Relaxed structures: Fm-3m Rb2S(111) on P63/mmc MoTe2(0001)

3 cells of Rb2S(111) on 7 of MoTe2(0001), with [1-21] along [5-4-10]; the film is strained by −0.7% and −0.7% in the plane and +0.9% along its normal. The learned potential PET-MAD placed the film on the substrate, for up to three pairs of terminations. DFT then relaxed up to 6 Å on each side of the interface, with the rest of the substrate held and the rest of the film rigid, and the same atoms of each slab alone.

The interface (28 Mo, 30 Rb, 15 S and 56 Te atoms), relaxed in r2SCAN+rVV10:
129
Lattice="-1.7729 9.2123 0 -7.0916 -6.1415 0 0 0 64" pbc="T T F"
Te -7.097 -2.047 7.704
Te -3.551 -2.047 7.704
Te -5.324 1.024 7.704
Te -1.778 1.024 7.704
Te -7.097 4.094 7.704
Te -3.551 4.094 7.704
Te -1.778 7.165 7.704
Mo -7.099 -4.094 9.493
Mo -5.326 -1.023 9.493
Mo -1.78 -1.023 9.493
Mo -7.099 2.048 9.493
Mo -3.553 2.048 9.493
Mo -5.326 5.119 9.493
Mo -1.78 5.119 9.493
Te -7.098 -2.047 11.287
Te -3.552 -2.047 11.287
Te -5.325 1.023 11.287
Te -1.779 1.023 11.287
Te -7.098 4.094 11.287
Te -3.552 4.094 11.287
Te -1.779 7.165 11.287
Te -7.092 -4.094 14.765
Te -5.319 -1.024 14.765
Te -1.773 -1.024 14.765
Te -7.092 2.047 14.765
Te -3.546 2.047 14.765
Te -5.319 5.118 14.765
Te -1.773 5.118 14.765
Mo -7.092 -2.047 16.561
Mo -3.546 -2.047 16.561
Mo -5.319 1.024 16.561
Mo -1.773 1.024 16.561
Mo -7.092 4.094 16.561
Mo -3.546 4.094 16.561
Mo -1.773 7.165 16.561
Te -7.092 -4.094 18.356
Te -5.319 -1.024 18.356
Te -1.773 -1.024 18.356
Te -7.092 2.047 18.356
Te -3.546 2.047 18.356
Te -5.319 5.118 18.356
Te -1.773 5.118 18.356
Te -7.092 -2.047 21.885
Te -3.546 -2.047 21.885
Te -5.319 1.024 21.885
Te -1.773 1.024 21.885
Te -7.092 4.094 21.885
Te -3.546 4.094 21.885
Te -1.773 7.165 21.885
Mo -7.092 -4.094 23.68
Mo -5.319 -1.024 23.68
Mo -1.773 -1.024 23.68
Mo -7.092 2.047 23.68
Mo -3.546 2.047 23.68
Mo -5.319 5.118 23.68
Mo -1.773 5.118 23.68
Te -7.092 -2.047 25.476
Te -3.546 -2.047 25.476
Te -5.319 1.024 25.476
Te -1.773 1.024 25.476
Te -7.092 4.094 25.476
Te -3.546 4.094 25.476
Te -1.773 7.165 25.476
Te -7.094 -4.103 28.956
Te -5.32 -1.046 28.953
Te -1.773 -1.037 28.952
Te -7.095 2.033 28.956
Te -3.537 2.029 28.955
Te -5.312 5.107 28.953
Te -1.77 5.101 28.956
Mo -3.541 -2.059 30.75
Mo -5.313 0.999 30.741
Mo -7.091 4.092 30.744
Mo -1.786 7.144 30.749
Mo -7.094 -2.061 30.759
Mo -1.766 1 30.755
Mo -3.542 4.077 30.752
Te -5.32 -1.037 32.546
Te -7.087 2.038 32.504
Te -3.552 2.024 32.532
Te -5.314 5.098 32.535
Te -7.085 -4.109 32.552
Te -1.772 -1.04 32.559
Te -1.774 5.104 32.555
Rb -3.89 -2.464 35.882
Rb -2.089 2.637 35.907
Rb -7.468 1.564 36.039
S -6.842 -1.485 37.114
S -1.541 -0.442 37.105
S -5.074 3.648 37.074
Rb -6.252 -4.539 38.192
Rb -4.477 0.576 38.193
Rb -2.733 5.681 38.199
Rb -6.858 -1.471 40.426
Rb -1.54 -0.445 40.42
Rb -5.089 3.646 40.413
S -6.27 -4.543 41.564
S -4.497 0.575 41.564
S -2.724 5.693 41.564
Rb -3.906 -2.495 42.698
Rb -7.452 1.599 42.698
Rb -2.133 2.623 42.698
Rb -6.269 -4.542 44.923
Rb -4.496 0.576 44.923
Rb -2.723 5.694 44.923
S -3.906 -2.496 46.057
S -7.452 1.599 46.057
S -2.133 2.622 46.057
Rb -6.861 -1.471 47.192
Rb -1.542 -0.448 47.192
Rb -5.088 3.647 47.192
Rb -3.905 -2.495 49.417
Rb -7.451 1.599 49.417
Rb -2.132 2.623 49.417
S -6.861 -1.472 50.551
S -1.542 -0.448 50.551
S -5.088 3.646 50.551
Rb -6.27 -4.542 51.686
Rb -4.497 0.576 51.686
Rb -2.724 5.694 51.686
Rb -6.863 -1.473 53.897
Rb -1.545 -0.449 53.897
Rb -5.09 3.645 53.897
S -6.283 -4.544 55.074
S -4.51 0.574 55.074
S -2.737 5.692 55.074
Rb -3.913 -2.497 56.273
Rb -7.459 1.598 56.273
Rb -2.14 2.621 56.273

The strained slab of Fm-3m Rb2S(111) alone (30 Rb and 15 S atoms), relaxed in r2SCAN+rVV10:
45
Lattice="-1.7729 9.2123 0 -7.0916 -6.1415 0 0 0 33.6" pbc="T T F"
Rb -3.915 -2.495 6.648
Rb -7.461 1.6 6.647
Rb -2.142 2.624 6.647
S -6.87 -1.471 7.789
S -1.552 -0.447 7.789
S -5.097 3.647 7.79
Rb -6.28 -4.544 8.961
Rb -4.507 0.575 8.96
Rb -2.734 5.694 8.96
Rb -6.87 -1.476 11.159
Rb -1.551 -0.451 11.158
Rb -5.096 3.643 11.159
S -6.28 -4.547 12.306
S -4.507 0.571 12.306
S -2.734 5.689 12.306
Rb -3.916 -2.499 13.441
Rb -7.462 1.595 13.441
Rb -2.143 2.618 13.441
Rb -6.279 -4.547 15.666
Rb -4.506 0.571 15.666
Rb -2.733 5.689 15.666
S -3.916 -2.5 16.8
S -7.462 1.594 16.8
S -2.143 2.618 16.8
Rb -6.87 -1.476 17.935
Rb -1.552 -0.452 17.935
Rb -5.098 3.642 17.935
Rb -3.915 -2.499 20.16
Rb -7.461 1.595 20.16
Rb -2.142 2.619 20.16
S -6.871 -1.476 21.294
S -1.552 -0.453 21.294
S -5.098 3.641 21.294
Rb -6.279 -4.547 22.428
Rb -4.507 0.571 22.428
Rb -2.734 5.689 22.428
Rb -6.873 -1.477 24.639
Rb -1.554 -0.454 24.639
Rb -5.1 3.641 24.639
S -6.293 -4.548 25.817
S -4.519 0.57 25.817
S -2.747 5.688 25.817
Rb -3.923 -2.501 27.015
Rb -7.469 1.593 27.015
Rb -2.15 2.617 27.015
